Relaxed structures: R-3m Pt2Te3(0001) on I4/mmm HfH2(101)

8 cells of Pt2Te3(0001) on 12 of HfH2(101), with [10-10] along [010]; the film is strained by +3.1% and −0.8% in the plane and −1.3% along its normal. The learned potential PET-MAD placed the film on the substrate, for up to three pairs of terminations. DFT then relaxed up to 6 Å on each side of the interface, with the rest of the substrate held and the rest of the film rigid, and the same atoms of each slab alone.

The interface (96 H, 48 Hf, 32 Pt and 48 Te atoms), relaxed in r2SCAN+rVV10:
224
Lattice="-3.6568 -5.8513 0 14.0439 -8.7769 0 0 0 40.32" pbc="T T F"
H 6.695 -10.287 7.072
H 9.95 -10.287 7.072
H 2.014 -7.361 7.072
H 5.269 -7.361 7.072
H 8.524 -7.361 7.072
H 11.779 -7.361 7.072
H -2.667 -4.435 7.072
H 0.588 -4.435 7.072
H 3.842 -4.435 7.072
H 7.097 -4.435 7.072
H -0.839 -1.51 7.072
H 2.416 -1.51 7.072
Hf 9.777 -12.218 7.883
Hf 5.095 -9.292 7.883
Hf 8.35 -9.292 7.883
Hf 11.605 -9.292 7.883
Hf 0.414 -6.366 7.883
Hf 3.669 -6.366 7.883
Hf 6.924 -6.366 7.883
Hf 10.179 -6.366 7.883
Hf -1.012 -3.441 7.883
Hf 2.243 -3.441 7.883
Hf 5.497 -3.441 7.883
Hf 0.816 -0.515 7.883
H 8.131 -11.191 8.569
H 11.385 -11.191 8.569
H 3.449 -8.266 8.569
H 6.704 -8.266 8.569
H 9.959 -8.266 8.569
H 13.214 -8.266 8.569
H -1.232 -5.34 8.569
H 2.023 -5.34 8.569
H 5.278 -5.34 8.569
H 8.533 -5.34 8.569
H 0.596 -2.415 8.569
H 3.851 -2.415 8.569
H 9.546 -12.072 9.9
H 4.864 -9.146 9.9
H 8.119 -9.146 9.9
H 11.374 -9.146 9.9
H 0.183 -6.221 9.9
H 3.438 -6.221 9.9
H 6.693 -6.221 9.9
H 9.947 -6.221 9.9
H -1.244 -3.295 9.9
H 2.011 -3.295 9.9
H 5.266 -3.295 9.9
H 0.585 -0.369 9.9
Hf 7.916 -11.054 10.636
Hf 11.171 -11.054 10.636
Hf 3.235 -8.129 10.636
Hf 6.49 -8.129 10.636
Hf 9.745 -8.129 10.636
Hf 13 -8.129 10.636
Hf -1.446 -5.203 10.636
Hf 1.809 -5.203 10.636
Hf 5.063 -5.203 10.636
Hf 8.318 -5.203 10.636
Hf 0.382 -2.277 10.636
Hf 3.637 -2.277 10.636
H 10.975 -12.964 11.305
H 6.294 -10.038 11.305
H 9.548 -10.038 11.305
H 12.803 -10.038 11.305
H 1.612 -7.113 11.305
H 4.867 -7.113 11.305
H 8.122 -7.113 11.305
H 11.377 -7.113 11.305
H 0.186 -4.187 11.305
H 3.441 -4.187 11.305
H 6.696 -4.187 11.305
H 2.014 -1.261 11.305
H 9.153 -13.804 12.663
H 4.463 -10.876 12.662
H 7.72 -10.883 12.665
H 10.976 -10.879 12.662
H -0.208 -7.952 12.665
H 3.044 -7.952 12.661
H 9.552 -7.952 12.66
H 6.295 -7.949 12.662
H -1.642 -5.028 12.664
H 1.619 -5.028 12.667
H 4.865 -5.026 12.669
H 0.193 -2.106 12.659
Hf 7.518 -12.779 13.338
Hf 10.767 -12.777 13.341
Hf 2.814 -9.846 13.337
Hf 6.09 -9.849 13.329
Hf 9.327 -9.846 13.332
Hf 12.599 -9.847 13.336
Hf -1.847 -6.918 13.34
Hf 4.66 -6.915 13.344
Hf 7.911 -6.921 13.34
Hf -0.028 -4.004 13.334
Hf 3.241 -4 13.346
Hf 1.408 -6.922 13.352
H 5.908 -11.765 14.039
H 4.473 -8.835 14.029
H 7.726 -8.837 14.023
H 10.985 -8.841 14.037
H -3.455 -5.912 14.028
H -1.638 -2.985 14.038
H 1.621 -2.985 14.04
H 9.163 -11.758 14.06
H 1.213 -8.834 14.056
H -0.199 -5.906 14.053
H 3.057 -5.909 14.055
H 6.309 -5.902 14.054
H 10.668 -12.684 15.388
H 7.451 -12.643 15.38
H 5.991 -9.75 15.37
H 2.716 -9.71 15.393
H 9.224 -9.715 15.366
H 12.493 -9.724 15.386
H -1.93 -6.78 15.383
H 1.309 -6.793 15.419
H 4.607 -6.775 15.398
H 7.821 -6.811 15.391
H -0.126 -3.858 15.388
H 3.145 -3.904 15.396
Hf 4.372 -8.697 16.012
Hf 1.529 -2.851 16.026
Hf 5.828 -11.654 16.075
Hf 9.092 -11.629 16.094
Hf 1.069 -8.694 16.134
Hf 7.594 -8.726 16.1
Hf 10.854 -8.679 16.057
Hf -3.564 -5.824 16.105
Hf 2.987 -5.813 16.131
Hf 6.264 -5.753 16.13
Hf -0.3 -5.731 16.122
Hf -1.767 -2.846 16.085
H 10.7 -10.571 16.393
H 4.285 -10.596 16.575
H 9.22 -7.745 16.639
H -0.53 -7.646 16.641
H 8.908 -13.571 16.738
H 7.476 -10.647 16.71
H 2.752 -7.765 16.686
H 6.011 -7.689 16.717
H -1.936 -4.781 16.735
H 1.417 -4.764 16.675
H -0.091 -1.913 16.702
H 4.634 -4.783 16.774
Te 10.821 -11.22 18.808
Te 10.589 -6.962 18.801
Te 0.02 -4.673 18.944
Te 7.174 -8.911 18.974
Te 3.542 -6.585 18.967
Te 7.046 -5 18.958
Te 3.839 -2.754 18.982
Te 0.184 -0.442 18.972
Pt 4.748 -8.778 20.215
Pt 1.338 -2.579 20.203
Pt 8.283 -10.977 20.253
Pt 11.881 -9.141 20.262
Pt 8.319 -6.957 20.368
Pt 1.258 -6.6 20.421
Pt 4.825 -4.769 20.426
Pt -2.25 -4.417 20.369
Te 9.413 -13.002 21.641
Te 9.536 -9.042 21.619
Te -0.996 -2.432 21.646
Te 5.885 -10.816 21.658
Te 2.459 -8.663 21.71
Te 5.958 -6.851 21.712
Te -1.119 -6.489 21.709
Te 2.454 -4.584 21.717
Te 10.656 -11.083 24.286
Te 7.145 -8.888 24.286
Te 10.729 -7.06 24.286
Te 3.634 -6.694 24.286
Te 7.218 -4.866 24.286
Te 0.123 -4.5 24.286
Te 3.707 -2.671 24.286
Te 0.196 -0.477 24.286
Pt 8.31 -10.932 25.459
Pt 11.894 -9.103 25.459
Pt 4.799 -8.738 25.459
Pt 8.383 -6.909 25.459
Pt 1.288 -6.543 25.459
Pt 4.872 -4.715 25.459
Pt -2.223 -4.349 25.459
Pt 1.361 -2.521 25.459
Pt 9.469 -12.986 26.913
Pt 5.958 -10.792 26.913
Pt 9.542 -8.963 26.913
Pt 2.447 -8.598 26.913
Pt 6.031 -6.769 26.913
Pt -1.064 -6.403 26.913
Pt 2.52 -4.575 26.913
Pt -0.991 -2.381 26.913
Te 10.706 -11.008 28.086
Te 7.195 -8.814 28.086
Te 10.779 -6.985 28.086
Te 3.684 -6.619 28.086
Te 7.268 -4.791 28.086
Te 0.173 -4.425 28.086
Te 3.757 -2.597 28.086
Te 0.246 -0.402 28.086
Te 8.351 -10.86 30.762
Te 11.935 -9.032 30.762
Te 4.84 -8.666 30.762
Te 8.424 -6.838 30.762
Te 1.329 -6.472 30.762
Te 4.913 -4.644 30.762
Te -2.182 -4.278 30.762
Te 1.402 -2.449 30.762
Pt 9.51 -12.911 32.115
Pt 5.999 -10.717 32.115
Pt 9.583 -8.888 32.115
Pt 2.488 -8.522 32.115
Pt 6.072 -6.694 32.115
Pt -1.023 -6.328 32.115
Pt 2.561 -4.5 32.115
Pt -0.95 -2.305 32.115
Te 10.744 -10.936 33.484
Te 7.233 -8.742 33.484
Te 10.817 -6.913 33.484
Te 3.722 -6.548 33.484
Te 7.306 -4.719 33.484
Te 0.211 -4.354 33.484
Te 3.795 -2.525 33.484
Te 0.284 -0.331 33.484

The strained slab of R-3m Pt2Te3(0001) alone (32 Pt and 48 Te atoms), relaxed in r2SCAN+rVV10:
80
Lattice="-3.6568 -5.8513 0 14.0439 -8.7769 0 0 0 28" pbc="T T F"
Te 7.262 -12.662 6.728
Te 10.846 -10.833 6.728
Te 3.751 -10.467 6.728
Te 7.335 -8.639 6.728
Te 0.24 -8.273 6.728
Te 3.824 -6.445 6.728
Te -3.271 -6.079 6.728
Te 0.313 -4.25 6.728
Pt 8.494 -10.691 8.088
Pt 12.078 -8.862 8.088
Pt 4.983 -8.497 8.088
Pt 8.567 -6.668 8.088
Pt 1.472 -6.302 8.088
Pt 5.056 -4.474 8.088
Pt -2.039 -4.108 8.088
Pt 1.545 -2.28 8.088
Te 9.652 -12.744 9.434
Te 6.141 -10.55 9.434
Te 9.725 -8.721 9.434
Te 2.63 -8.355 9.434
Te 6.214 -6.527 9.434
Te -0.881 -6.161 9.434
Te 2.703 -4.333 9.434
Te -0.808 -2.139 9.434
Te 7.304 -12.591 12.1
Te 10.888 -10.762 12.1
Te 3.793 -10.396 12.1
Te 7.377 -8.568 12.1
Te 0.282 -8.202 12.1
Te 3.866 -6.374 12.1
Te -3.229 -6.008 12.1
Te 0.355 -4.179 12.1
Pt 8.542 -10.611 13.273
Pt 12.126 -8.783 13.273
Pt 5.031 -8.417 13.273
Pt 8.615 -6.588 13.273
Pt 1.52 -6.223 13.273
Pt 5.104 -4.394 13.273
Pt -1.991 -4.029 13.273
Pt 1.593 -2.2 13.273
Pt 9.701 -12.665 14.727
Pt 6.19 -10.471 14.727
Pt 9.774 -8.643 14.727
Pt 2.679 -8.277 14.727
Pt 6.263 -6.448 14.727
Pt -0.832 -6.083 14.727
Pt 2.752 -4.254 14.727
Pt -0.759 -2.06 14.727
Te 7.354 -12.516 15.9
Te 10.938 -10.687 15.9
Te 3.843 -10.321 15.9
Te 7.427 -8.493 15.9
Te 0.332 -8.127 15.9
Te 3.916 -6.299 15.9
Te -3.179 -5.933 15.9
Te 0.405 -4.104 15.9
Te 8.583 -10.54 18.576
Te 12.167 -8.711 18.576
Te 5.072 -8.346 18.576
Te 8.656 -6.517 18.576
Te 1.561 -6.151 18.576
Te 5.145 -4.323 18.576
Te -1.95 -3.957 18.576
Te 1.634 -2.129 18.576
Pt 9.742 -12.59 19.928
Pt 6.231 -10.396 19.928
Pt 9.815 -8.568 19.928
Pt 2.72 -8.202 19.928
Pt 6.304 -6.373 19.928
Pt -0.791 -6.008 19.928
Pt 2.793 -4.179 19.928
Pt -0.718 -1.985 19.928
Te 7.392 -12.444 21.298
Te 10.976 -10.616 21.298
Te 3.881 -10.25 21.298
Te 7.465 -8.421 21.298
Te 0.37 -8.056 21.298
Te 3.954 -6.227 21.298
Te -3.141 -5.861 21.298
Te 0.443 -4.033 21.298
